Relaxed structures from a DFT study of a regular Al-O bond near the interface of Al2O3 on Al0.25Ga0.75N(0001)

They can include metastable forms and reference structures, such as a clean host or a free molecule. Learned potentials proposed many of the starting structures, and made any amorphous part.

A reaction's end (Al71Ga56H6N75O80), relaxed in r2SCAN:
288
Lattice="11.4785 0 0 -0.4415 11.47 0 -0.3357 -0.4538 23.5157" pbc="T T T"
N 3.482 0.885 0.011
N 5.567 3.177 0.042
N 2.521 3.998 0.118
N 10.94 4.789 0.108
N 7.835 5.493 0.072
N 0.781 10.088 0.058
N 0.347 1.681 0.191
N 8.715 2.399 0.155
N 4.7 6.293 0.2
N 6.909 8.592 0.187
N 6.529 0.166 0.313
N 1.728 7.083 0.273
N 10.028 7.843 0.326
N 3.941 9.334 0.26
N 9.1 10.918 0.325
Al 5.167 1.457 0.723
Ga 2.173 2.179 0.718
Ga 10.469 3.006 0.744
Ga 7.344 3.718 0.688
Ga 4.313 4.468 0.76
Ga 1.21 5.255 0.792
Ga 9.566 5.996 0.806
Ga 6.53 6.762 0.776
Al 3.48 7.576 0.842
Ga 0.343 8.349 0.846
Ga 2.552 10.625 0.754
Ga 10.941 11.34 0.797
Al 8.277 0.721 0.878
Ga 8.657 9.09 0.898
Al 5.66 9.84 0.858
N 5.175 1.397 2.665
N 2.155 2.175 2.691
N 10.518 2.975 2.696
N 7.404 3.731 2.682
N 4.319 4.497 2.715
N 1.24 5.311 2.744
N 6.528 6.802 2.73
N 3.401 7.565 2.728
N 5.666 9.897 2.743
N 2.553 10.675 2.714
N 10.949 11.375 2.739
N 8.247 0.688 2.752
N 9.617 6.018 2.759
N 0.396 8.312 2.785
N 8.73 9.096 2.812
Al 6.512 0.19 3.327
Al 3.448 0.939 3.324
Ga 0.366 1.703 3.338
Ga 8.741 2.479 3.347
Ga 5.644 3.202 3.304
Ga 2.551 3.987 3.325
Ga 4.759 6.289 3.34
Ga 3.874 9.371 3.336
Ga 10.955 4.751 3.371
Ga 7.839 5.507 3.35
Al 1.685 7.051 3.361
Ga 10.074 7.811 3.375
Ga 6.96 8.582 3.397
Ga 0.81 10.121 3.386
Ga 9.167 10.896 3.386
N 6.551 0.189 5.221
N 3.425 0.911 5.241
N 0.323 1.731 5.292
N 8.802 2.482 5.306
N 5.667 3.231 5.258
N 2.562 3.998 5.274
N 10.946 4.714 5.331
N 7.835 5.554 5.303
N 4.82 6.324 5.295
N 1.681 7.047 5.256
N 10.058 7.848 5.326
N 7.018 8.568 5.346
N 3.863 9.397 5.288
N 0.846 10.138 5.333
N 9.192 10.847 5.338
Ga -0.07 -0.069 5.947
Ga 8.31 0.688 5.925
Ga 5.212 1.445 5.865
Ga 2.106 2.216 5.905
Al 10.522 2.968 5.938
Ga 7.438 3.743 5.903
Ga 4.34 4.517 5.871
Ga 1.24 5.27 5.937
Ga 9.63 6.037 5.912
Al 6.556 6.815 5.898
Ga 3.449 7.584 5.887
Ga 0.37 8.337 5.926
Al 8.763 9.096 5.927
Ga 5.668 9.88 5.887
Al 2.574 10.643 5.905
N 5.224 1.469 7.804
N 10.527 2.918 7.849
N 4.303 4.509 7.812
N 6.574 6.819 7.785
N 3.466 7.624 7.834
N 8.804 9.113 7.825
N 5.647 9.891 7.829
N 2.613 10.625 7.811
N -0.023 -0.033 7.905
N 8.326 0.713 7.889
N 2.068 2.271 7.869
N 7.478 3.713 7.854
N 1.279 5.254 7.912
N 9.658 6.03 7.854
N 0.388 8.332 7.877
Ga 3.44 0.997 8.39
Ga 5.669 3.255 8.419
Ga 4.795 6.312 8.393
Ga 7.014 8.63 8.426
Al 3.927 9.37 8.396
Ga 6.537 0.206 8.497
Al 0.362 1.706 8.529
Al 8.781 2.462 8.458
Al 2.599 3.999 8.455
Ga 10.942 4.731 8.497
Ga 7.884 5.532 8.452
Ga 1.718 7.073 8.503
Ga 10.104 7.804 8.509
Ga 0.836 10.114 8.507
Ga 9.241 10.898 8.515
N 3.42 1.013 10.308
N 8.809 2.479 10.343
N 4.816 6.301 10.313
N 3.963 9.398 10.274
N 5.648 3.3 10.352
N 2.682 4.022 10.364
N 7.875 5.541 10.399
N 7.011 8.701 10.361
N 6.493 0.217 10.471
N 0.339 1.696 10.482
N 10.919 4.702 10.467
N 1.747 7.057 10.486
N 10.134 7.772 10.461
N 0.938 10.081 10.489
N 9.291 10.897 10.473
Al 2.702 10.692 10.767
Ga 7.44 3.73 10.916
Ga 1.27 5.226 10.893
Ga 6.565 6.864 10.919
Ga 5.146 1.551 11.017
Ga 2.116 2.27 11.026
Al 10.489 2.938 11.045
Al 4.415 4.583 10.954
Ga 3.556 7.619 10.967
Ga 8.813 9.115 11.004
Al 5.668 9.9 10.983
Ga 8.327 0.696 11.062
Ga 0.033 -0.163 11.237
Ga 9.597 6.011 11.17
Ga 0.407 8.29 11.168
O 3.127 11.066 12.45
H 8.372 0.72 12.597
O 4.737 4.8 12.71
O 1.139 5.012 12.721
O 6.7 7.243 12.697
O 5.491 9.787 12.729
O 4.711 2.117 12.809
O 7.333 3.391 12.754
O 3.92 7.51 12.794
O 9.132 8.94 12.825
O 1.852 2.479 12.937
O 10.395 2.979 12.872
H 2.458 10.524 12.932
O 9.091 6.076 13.018
O -0.082 10.713 13.049
O 0.3 7.912 13.087
Al 8.243 7.604 13.548
Al 5.666 3.443 13.608
Al 8.748 2.848 13.743
Al 0.498 3.572 13.679
Al 5.483 8.179 13.686
Al 3.981 6.021 13.792
Al 0.81 6.371 13.798
Al 4.296 10.539 13.853
Al 3.283 2.212 13.951
Al 10.547 9.191 14.031
H 2.298 9.076 14.386
O 2.491 10.019 14.366
Al 1.001 11.146 14.548
O 8.568 1.292 14.637
O -0.363 5.332 14.625
O 2.402 6.209 14.64
O 7.067 8.435 14.732
O 5.386 0.421 14.794
O 4.092 3.607 14.823
Al 9.341 5.668 14.835
O 5.154 6.655 14.898
O 9.626 7.577 15.02
O 4.681 9.206 14.976
O 0.248 0.831 15.124
O 2.883 0.892 15.065
O 6.604 2.936 15.09
O 9.009 3.918 15.077
O 9.337 10.214 15.095
Al 9.993 0.454 15.343
O 0.367 9.618 15.341
Al 6.911 1.101 15.419
O 0.832 3.352 15.422
O 7.554 5.824 15.572
Al 7.92 9.527 15.858
Al 6.499 7.181 16.029
Al 7.462 4.121 16.194
Al 4.359 0.784 16.339
Al -0.102 4.757 16.366
Al 2.361 6.384 16.41
O 7.162 11.001 16.4
Al 0.46 1.945 16.586
Al 4.306 3.888 16.574
O 2.499 8.151 16.648
Al 4.063 9.028 16.568
O 10.184 1.299 16.847
O 9.759 5.688 16.869
O 0.737 6.205 16.858
Al 9.588 7.465 16.939
Al 0.887 9.016 16.885
O 6.047 1.339 17.02
O 7.936 8.162 17.014
O 3.754 2.313 17.168
O 5.888 4.429 17.239
O 5.276 7.865 17.247
O 3.236 5.145 17.304
O 3.868 10.666 17.275
O 10.718 8.725 17.447
O -0.236 3.422 17.576
O 8.431 3.725 17.698
Al 7.07 0.303 17.923
O 1.398 1.283 17.993
Al 9.511 2.396 18.011
O 1.521 9.768 18.414
Al 9.048 5.253 18.602
O 8.382 1.109 18.691
Al 3.305 2.258 18.874
O 9.65 7.073 18.962
Al 5.037 7.555 18.97
Al 1.454 -0.096 19.114
Al 5.868 4.536 19.058
Al 10.19 9.178 19.096
O 5.819 10.699 19.07
O 2.088 3.577 19.226
Al 2.883 5.221 19.25
O 8.604 10.03 19.224
Al 4.008 10.558 19.194
Al 0.251 3.322 19.348
O 4.614 5.895 19.344
O 3.702 8.707 19.252
O -0.694 10.894 19.253
O 1.642 6.554 19.367
O 3.347 0.527 19.461
O 10.482 2.057 19.503
O 10.621 4.814 19.541
Al 9.774 0.377 19.565
O 4.801 3.17 19.558
O 7.489 5.119 19.603
Al 1.913 8.347 19.576
Al -0.222 6.555 19.735
Al 7.028 9.623 19.735
O 6.463 8.012 19.818
O 0.088 8.402 20.015
O 1.556 -0.353 21.034
O 6.686 1.964 21.243
O 0.52 3.478 21.229
O 3 5.038 21.183
O 3.944 10.522 21.176
O 9.251 0.518 21.3
O 3.383 2.197 21.418
O 2.031 8.576 21.376
Al 3.154 0.37 21.549
Al 5.215 2.842 21.45
O 8.899 3.756 21.479
O 5.763 4.664 21.452
Al 7.558 5.039 21.53
O 10.796 6.268 21.492
O 7.165 9.69 21.506
O 7.984 6.837 21.616
O 4.792 7.554 21.598
O 9.955 9.184 21.595
Al 0.446 9.51 21.638
Al 10.566 4.441 21.701
Al 8.308 2.028 21.775
Al 2.212 3.544 21.753
Al 4.437 5.805 21.845
Al 6.595 7.989 21.758
Al 3.654 8.924 21.915
Al 9.596 7.443 22.017
Al 8.694 10.388 22.025
H 0.007 1.207 22.684
H 6.227 -0.304 22.803
H 1.36 6.653 22.768

A reaction's end (Al71Ga56H6N75O80), relaxed in r2SCAN:
288
Lattice="11.4785 0 0 -0.4415 11.47 0 -0.3357 -0.4538 23.5157" pbc="T T T"
N 3.488 0.891 0.019
N 5.579 3.178 0.027
N 8.72 2.403 0.148
N 2.52 4.001 0.108
N 10.953 4.793 0.136
N 7.845 5.495 0.057
N 0.797 10.097 0.059
N 0.354 1.685 0.192
N 4.716 6.293 0.181
N 6.924 8.6 0.183
N 6.535 0.167 0.31
N 1.737 7.082 0.266
N 10.046 7.845 0.314
N 3.949 9.338 0.25
N 9.113 10.93 0.315
Al 5.174 1.459 0.726
Ga 2.179 2.182 0.724
Ga 7.345 3.72 0.689
Ga 4.32 4.467 0.749
Ga 10.474 2.999 0.758
Ga 1.229 5.258 0.813
Ga 9.57 6.006 0.816
Ga 6.538 6.767 0.774
Al 3.491 7.574 0.833
Ga 0.358 8.352 0.846
Ga 2.564 10.625 0.76
Ga 10.953 11.341 0.803
Al 8.282 0.72 0.878
Ga 8.672 9.097 0.892
Al 5.667 9.838 0.859
N 5.175 1.381 2.666
N 2.154 2.16 2.695
N 10.516 2.96 2.702
N 7.399 3.716 2.678
N 4.318 4.48 2.708
N 6.527 6.783 2.725
N 3.401 7.544 2.718
N 5.667 9.879 2.741
N 2.554 10.656 2.714
N 10.952 11.359 2.739
N 8.245 0.672 2.753
N 1.242 5.297 2.757
N 9.614 6.003 2.761
N 0.399 8.293 2.783
N 8.733 9.078 2.805
Al 6.508 0.168 3.336
Al 3.445 0.919 3.33
Ga 0.364 1.684 3.349
Ga 5.639 3.183 3.313
Ga 2.554 3.969 3.336
Ga 4.755 6.269 3.348
Ga 3.874 9.347 3.335
Ga 8.735 2.465 3.351
Ga 10.953 4.735 3.381
Ga 7.835 5.488 3.359
Al 1.688 7.036 3.375
Ga 10.077 7.794 3.385
Ga 6.961 8.562 3.397
Ga 0.81 10.101 3.39
Ga 9.171 10.876 3.387
N 6.537 0.145 5.232
N 3.409 0.871 5.242
N 0.31 1.697 5.299
N 8.79 2.456 5.302
N 5.652 3.189 5.267
N 2.554 3.966 5.281
N 10.937 4.683 5.338
N 7.824 5.511 5.309
N 4.806 6.286 5.304
N 1.675 7.018 5.271
N 10.052 7.81 5.334
N 7.009 8.524 5.343
N 3.852 9.354 5.278
N 0.835 10.1 5.33
N 9.191 10.807 5.333
Ga 8.31 0.653 5.904
Ga 5.188 1.4 5.883
Ga 2.095 2.181 5.914
Al 10.509 2.935 5.944
Ga 7.419 3.702 5.922
Ga 4.33 4.478 5.892
Ga 1.232 5.238 5.949
Ga 9.615 5.999 5.928
Al 6.544 6.77 5.907
Ga 3.441 7.554 5.917
Al 8.751 9.056 5.928
Ga 5.645 9.822 5.894
Al 2.564 10.594 5.907
Ga -0.071 -0.111 5.961
Ga 0.362 8.307 5.951
N 8.334 0.667 7.85
N 5.18 1.388 7.828
N 4.287 4.449 7.835
N 6.557 6.748 7.79
N 8.78 9.056 7.821
N 5.61 9.797 7.831
N 2.593 10.548 7.796
N -0.023 -0.089 7.917
N 2.044 2.225 7.869
N 10.499 2.877 7.853
N 7.44 3.649 7.878
N 1.263 5.206 7.921
N 9.63 5.976 7.871
N 3.453 7.582 7.867
N 0.372 8.294 7.903
Ga 6.557 0.111 8.415
Ga 3.363 0.892 8.409
Ga 5.63 3.172 8.448
Ga 4.778 6.258 8.415
Ga 6.994 8.552 8.435
Al 0.336 1.661 8.53
Al 8.758 2.406 8.467
Al 2.577 3.946 8.473
Ga 10.925 4.684 8.506
Ga 7.856 5.467 8.483
Ga 1.702 7.026 8.521
Ga 10.085 7.757 8.515
Al 3.882 9.334 8.484
Ga 9.231 10.84 8.495
Ga 0.857 10.072 8.578
N 6.568 0.07 10.333
N 3.283 0.894 10.311
N 4.798 6.215 10.325
N 8.775 2.413 10.36
N 5.583 3.134 10.417
N 2.651 3.971 10.385
N 7.835 5.441 10.439
N 6.998 8.585 10.365
N 3.911 9.353 10.386
N 9.265 10.822 10.443
N 0.287 1.653 10.467
N 10.897 4.65 10.479
N 1.722 7.002 10.497
N 10.106 7.708 10.469
N 0.947 10.039 10.553
Ga 5.133 1.272 10.81
Ga 7.38 3.623 10.95
Ga 1.246 5.183 10.909
Ga 8.312 0.606 11.037
Ga 2.076 2.215 11.034
Al 10.459 2.888 11.042
Al 4.391 4.499 10.988
Ga 6.532 6.774 10.976
Ga 3.537 7.532 11.015
Ga 8.784 9.05 11
Al 5.672 9.812 10.972
Ga -0.008 -0.211 11.181
Ga 9.569 5.952 11.172
Ga 0.385 8.249 11.15
Al 2.733 10.654 11.199
O 4.56 0.17 12.262
H 8.285 0.613 12.578
O 4.799 4.805 12.699
O 5.588 9.619 12.713
O 7.257 3.306 12.803
O 1.096 5.021 12.751
O 6.666 7.139 12.765
O 3.865 7.35 12.834
O 9.086 8.914 12.834
O 1.738 2.418 12.896
O 10.354 2.984 12.885
H 4.444 1.382 12.99
O 9.121 6.063 13.044
O -0.253 10.745 13.018
O 0.269 7.899 13.093
O 2.429 10.239 13.11
O 4.363 2.338 13.304
H 2.146 9.328 13.309
Al 8.193 7.589 13.566
Al 8.727 2.858 13.74
Al 5.618 3.524 13.703
Al 0.47 3.564 13.658
Al 5.364 8.101 13.691
Al 4.457 10.63 13.672
Al 0.789 6.371 13.842
Al 3.949 5.861 13.942
Al 10.56 9.216 13.963
Al 1.5 -0.263 14.297
Al 2.859 2.518 14.353
O 8.583 1.316 14.644
O -0.312 5.195 14.744
O 2.33 6.259 14.714
O 5.51 0.391 14.804
Al 9.334 5.665 14.833
O 7.004 8.488 14.755
O 4.362 9.279 14.825
O 4.011 4.12 14.904
O 2.926 0.787 15.036
O 5.101 6.724 14.976
O 9.662 7.57 15.018
O 0.303 0.833 15.063
O 8.941 3.938 15.072
O 9.413 10.214 15.116
O 6.51 2.997 15.187
O 1.345 3.163 15.224
O 0.673 9.678 15.182
Al 10.053 0.475 15.299
Al 6.953 1.144 15.453
O 7.54 5.874 15.552
Al 7.941 9.563 15.832
Al 6.503 7.235 16.043
Al 7.437 4.185 16.214
Al 4.421 0.784 16.27
O 7.226 11.038 16.413
Al 0.587 1.973 16.503
Al -0.174 5.026 16.543
Al 2.342 6.492 16.456
Al 4.069 9.093 16.507
Al 4.334 4.075 16.638
O 2.545 8.218 16.726
O 10.27 1.402 16.768
Al 0.957 9.122 16.817
O 9.702 5.764 16.868
O 0.683 6.465 16.899
Al 9.626 7.561 16.924
O 3.795 2.409 17.012
O 7.967 8.216 17.003
O 6.071 1.352 17.05
O 5.306 7.989 17.237
O 5.917 4.564 17.311
O 10.753 8.875 17.346
O 3.918 10.707 17.263
O -0.019 3.512 17.395
O 3.193 5.257 17.382
O 8.467 3.775 17.682
Al 7.096 0.307 17.929
Al 9.49 2.403 17.944
O 1.514 1.358 17.963
O 1.551 9.838 18.395
Al 9.042 5.32 18.602
O 8.426 1.13 18.652
Al 3.264 2.276 18.728
O 9.693 7.177 18.905
Al 5.051 7.624 18.954
Al 10.252 9.263 19.025
Al 1.517 -0.038 19.101
Al 5.87 4.597 19.142
O 5.862 10.718 19.086
O 2.113 3.619 19.209
O 8.659 10.084 19.231
Al 4.044 10.604 19.188
O -0.645 10.988 19.201
Al 0.287 3.411 19.265
O 10.686 4.902 19.349
Al 2.9 5.272 19.284
O 3.726 8.765 19.283
O 3.387 0.578 19.429
O 10.524 2.146 19.386
O 4.627 5.969 19.378
O 1.663 6.604 19.388
Al 9.823 0.442 19.55
O 4.77 3.207 19.507
O 7.528 5.161 19.616
Al 1.936 8.406 19.551
Al -0.196 6.617 19.698
Al 7.084 9.636 19.725
O 6.493 8.036 19.806
O 0.108 8.466 19.975
O 1.578 -0.31 21.022
O 6.713 2.018 21.201
O 0.522 3.546 21.178
O 3.014 5.06 21.188
O 3.961 10.569 21.181
O 9.303 0.57 21.281
O 3.4 2.219 21.441
Al 5.21 2.847 21.418
O 5.782 4.681 21.39
O 10.777 6.262 21.435
O 2.041 8.617 21.363
O 8.945 3.781 21.461
Al 7.588 5.062 21.538
O 7.21 9.712 21.497
Al 3.171 0.403 21.565
O 8.002 6.863 21.613
O 4.817 7.589 21.601
O 9.998 9.213 21.606
Al 0.468 9.546 21.636
Al 2.218 3.561 21.739
Al 8.324 2.058 21.775
Al 10.594 4.455 21.769
Al 4.459 5.836 21.825
Al 6.616 8.018 21.757
Al 3.668 8.956 21.901
Al 9.616 7.468 22.006
Al 8.734 10.423 22.011
H 0.013 1.207 22.686
H 6.229 -0.308 22.801
H 1.371 6.644 22.76

A reaction's end (Al71Ga56H6N75O80), relaxed in HSE06:
288
Lattice="11.4785 0 0 -0.4415 11.47 0 -0.3357 -0.4538 23.5157" pbc="T T T"
N 3.486 0.887 0.015
N 5.569 3.18 0.045
N 2.525 4 0.116
N 10.945 4.793 0.114
N 7.835 5.497 0.073
N 0.788 10.089 0.066
N 0.353 1.683 0.199
N 8.719 2.401 0.155
N 4.702 6.294 0.215
N 6.914 8.593 0.188
N 6.532 0.166 0.32
N 1.731 7.085 0.283
N 10.032 7.846 0.32
N 3.945 9.333 0.264
N 9.108 10.92 0.322
Al 5.171 1.459 0.726
Ga 2.179 2.181 0.722
Ga 10.473 3.007 0.749
Ga 7.344 3.72 0.687
Ga 4.315 4.466 0.767
Ga 1.217 5.257 0.8
Ga 9.568 6 0.805
Ga 6.533 6.766 0.782
Ga 2.559 10.626 0.759
Ga 10.948 11.342 0.803
Al 8.281 0.721 0.879
Al 3.481 7.578 0.854
Ga 0.347 8.35 0.852
Ga 8.662 9.093 0.898
Al 5.665 9.838 0.864
N 5.177 1.398 2.67
N 2.157 2.175 2.696
N 10.521 2.975 2.701
N 7.404 3.732 2.684
N 4.319 4.497 2.724
N 6.527 6.804 2.737
N 3.401 7.566 2.738
N 5.667 9.894 2.748
N 2.554 10.673 2.719
N 10.952 11.375 2.745
N 8.249 0.686 2.756
N 1.243 5.311 2.754
N 9.618 6.02 2.761
N 0.396 8.312 2.792
N 8.731 9.094 2.815
Al 6.512 0.187 3.331
Al 3.448 0.937 3.329
Ga 0.368 1.702 3.346
Ga 8.742 2.48 3.346
Ga 5.645 3.202 3.309
Ga 2.553 3.985 3.335
Ga 4.757 6.29 3.35
Ga 3.874 9.372 3.343
Ga 10.955 4.752 3.375
Ga 7.839 5.508 3.352
Al 1.686 7.052 3.376
Ga 10.076 7.811 3.384
Ga 6.961 8.583 3.404
Ga 0.812 10.12 3.393
Ga 9.171 10.894 3.389
N 6.547 0.183 5.229
N 3.422 0.908 5.245
N 0.325 1.728 5.303
N 8.803 2.483 5.303
N 5.665 3.23 5.263
N 2.559 3.993 5.284
N 10.945 4.715 5.336
N 7.834 5.554 5.305
N 4.812 6.326 5.306
N 1.681 7.048 5.278
N 10.06 7.847 5.337
N 3.86 9.393 5.293
N 0.843 10.135 5.338
N 9.196 10.846 5.341
N 7.012 8.568 5.354
Ga 8.312 0.688 5.916
Ga 5.205 1.442 5.871
Ga 2.108 2.21 5.92
Al 10.522 2.966 5.94
Ga 7.439 3.742 5.903
Ga 4.337 4.516 5.876
Ga 1.24 5.264 5.946
Ga 9.627 6.035 5.918
Al 6.551 6.811 5.902
Ga 3.448 7.591 5.917
Ga 0.371 8.342 5.949
Al 8.759 9.095 5.927
Ga 5.654 9.875 5.902
Al 2.572 10.637 5.91
Ga -0.066 -0.074 5.961
N 5.212 1.465 7.811
N 4.295 4.51 7.815
N 6.565 6.809 7.79
N 8.791 9.112 7.823
N 5.624 9.881 7.849
N 2.605 10.615 7.805
N -0.018 -0.042 7.922
N 8.328 0.714 7.875
N 2.073 2.258 7.886
N 10.526 2.919 7.852
N 7.479 3.713 7.851
N 1.276 5.243 7.924
N 9.655 6.028 7.861
N 3.463 7.635 7.875
N 0.389 8.341 7.908
Ga 3.432 0.956 8.421
Ga 5.666 3.257 8.412
Ga 4.789 6.304 8.409
Ga 7.001 8.619 8.418
Ga 6.54 0.203 8.473
Al 0.359 1.704 8.531
Al 8.78 2.46 8.455
Al 2.601 3.989 8.466
Ga 10.937 4.729 8.505
Ga 7.879 5.529 8.457
Ga 1.711 7.059 8.514
Ga 10.092 7.808 8.502
Al 3.896 9.396 8.462
Ga 9.235 10.898 8.504
Ga 0.864 10.127 8.561
N 3.416 0.959 10.33
N 8.811 2.478 10.341
N 5.656 3.304 10.332
N 4.804 6.285 10.332
N 6.514 0.203 10.428
N 2.684 4.002 10.383
N 7.863 5.545 10.404
N 7 8.68 10.351
N 3.925 9.431 10.367
N 0.334 1.692 10.485
N 10.904 4.706 10.481
N 1.73 7.025 10.505
N 10.108 7.777 10.456
N 9.268 10.891 10.458
N 0.949 10.091 10.553
Ga 7.441 3.728 10.922
Ga 1.26 5.186 10.917
Ga 6.549 6.857 10.936
Al 5.68 9.902 10.946
Ga 5.171 1.521 10.958
Ga 2.135 2.227 10.994
Al 10.488 2.934 11.048
Al 4.423 4.56 10.99
Ga 3.539 7.616 10.95
Ga 8.789 9.116 10.999
Ga 8.32 0.698 11.052
Ga 0.383 8.279 11.114
Al 2.707 10.71 11.111
Ga -0.008 -0.173 11.216
Ga 9.575 6.022 11.175
H 8.322 0.718 12.594
O 3.754 -0.037 12.652
O 4.933 2.139 12.709
O 6.647 7.268 12.721
O 5.594 9.818 12.708
O 7.401 3.458 12.765
O 4.737 4.8 12.767
O 1.123 4.864 12.755
O 3.919 7.509 12.766
O 9.063 8.96 12.831
O 1.983 2.27 12.935
O 10.456 2.917 12.882
O 9.062 6.133 13.02
O -0.25 10.712 13.048
O 0.254 7.825 13.053
H 1.369 8.805 13.322
O 2.051 9.533 13.335
Al 0.647 3.321 13.632
Al 5.712 3.43 13.636
Al 8.172 7.637 13.562
Al 5.411 8.231 13.663
Al 4.509 10.754 13.724
Al 3.52 1.749 13.752
Al 8.789 2.895 13.772
Al 3.987 6.06 13.779
Al 0.811 6.275 13.773
H 2.795 9.148 13.838
Al 10.462 9.195 14.041
Al 1.03 11.071 14.373
O 8.663 1.319 14.639
O 2.403 6.172 14.62
O -0.39 5.511 14.717
O 5.517 0.522 14.794
O 4.192 3.289 14.8
Al 9.334 5.742 14.821
O 6.955 8.54 14.759
O 4.291 9.34 14.787
O 5.097 6.779 14.908
O 3.001 0.524 15.025
O 9.535 7.663 15.022
O 0.367 0.822 15.09
O 6.745 2.961 15.085
O 9.072 3.989 15.086
O 9.372 10.236 15.135
Al 10.099 0.474 15.296
O 0.492 9.609 15.279
O 0.776 3.356 15.391
Al 7.024 1.169 15.466
O 7.524 5.871 15.537
Al 7.935 9.557 15.867
Al 6.488 7.232 16.019
Al 7.513 4.167 16.196
Al 4.425 0.741 16.343
Al -0.145 4.757 16.345
Al 2.346 6.322 16.404
O 7.184 11.031 16.404
Al 4.327 3.775 16.517
Al 4.006 9.033 16.497
Al 0.504 1.946 16.583
O 2.486 8.107 16.644
O 10.261 1.287 16.821
O 9.714 5.73 16.887
Al 0.91 9.027 16.864
O 6.085 1.36 17.038
O 0.764 6.107 16.962
Al 9.563 7.492 16.972
O 7.912 8.189 17.015
O 3.743 2.228 17.152
O 5.901 4.392 17.196
O 3.275 5.074 17.231
O 5.263 7.95 17.201
O 3.929 10.638 17.273
O 10.733 8.745 17.409
O -0.235 3.418 17.565
O 8.466 3.719 17.689
Al 7.097 0.311 17.937
O 1.433 1.312 18.027
Al 9.569 2.395 17.981
O 1.538 9.77 18.393
Al 9.054 5.252 18.604
O 8.435 1.109 18.657
Al 3.262 2.234 18.846
Al 5.036 7.582 18.93
Al 5.86 4.536 19.009
O 9.668 7.113 18.96
Al 1.48 -0.102 19.117
Al 10.221 9.182 19.084
O 5.851 10.713 19.086
O 2.089 3.587 19.215
Al 2.911 5.209 19.228
O 8.632 10.029 19.229
Al 4.04 10.551 19.201
O -0.671 10.899 19.244
Al 0.258 3.344 19.34
O 4.626 5.912 19.268
O 3.711 8.717 19.266
O 1.679 6.556 19.386
O 3.366 0.508 19.46
O 10.509 2.063 19.497
O 4.777 3.189 19.53
O 10.625 4.831 19.523
Al 9.801 0.386 19.564
O 7.483 5.114 19.581
Al 1.93 8.349 19.575
Al -0.198 6.559 19.716
Al 7.055 9.618 19.733
O 6.454 8.021 19.801
O 0.112 8.407 20.001
O 1.572 -0.357 21.032
O 6.693 2.002 21.229
O 0.53 3.508 21.221
O 3.034 5.029 21.17
O 3.962 10.521 21.187
O 9.251 0.523 21.293
O 3.388 2.193 21.412
Al 5.21 2.86 21.424
O 5.763 4.677 21.446
O 2.04 8.581 21.379
O 8.908 3.768 21.478
Al 7.556 5.038 21.52
O 10.802 6.274 21.477
O 7.191 9.675 21.502
Al 3.168 0.365 21.551
O 7.988 6.836 21.605
O 4.801 7.549 21.603
O 9.98 9.188 21.596
Al 0.462 9.511 21.642
Al 2.225 3.55 21.747
Al 10.574 4.454 21.709
Al 8.31 2.038 21.775
Al 6.599 7.985 21.756
Al 4.444 5.807 21.867
Al 3.663 8.921 21.916
Al 9.602 7.446 22.008
Al 8.711 10.389 22.02
H 0.012 1.209 22.696
H 6.226 -0.31 22.811
H 1.367 6.658 22.78
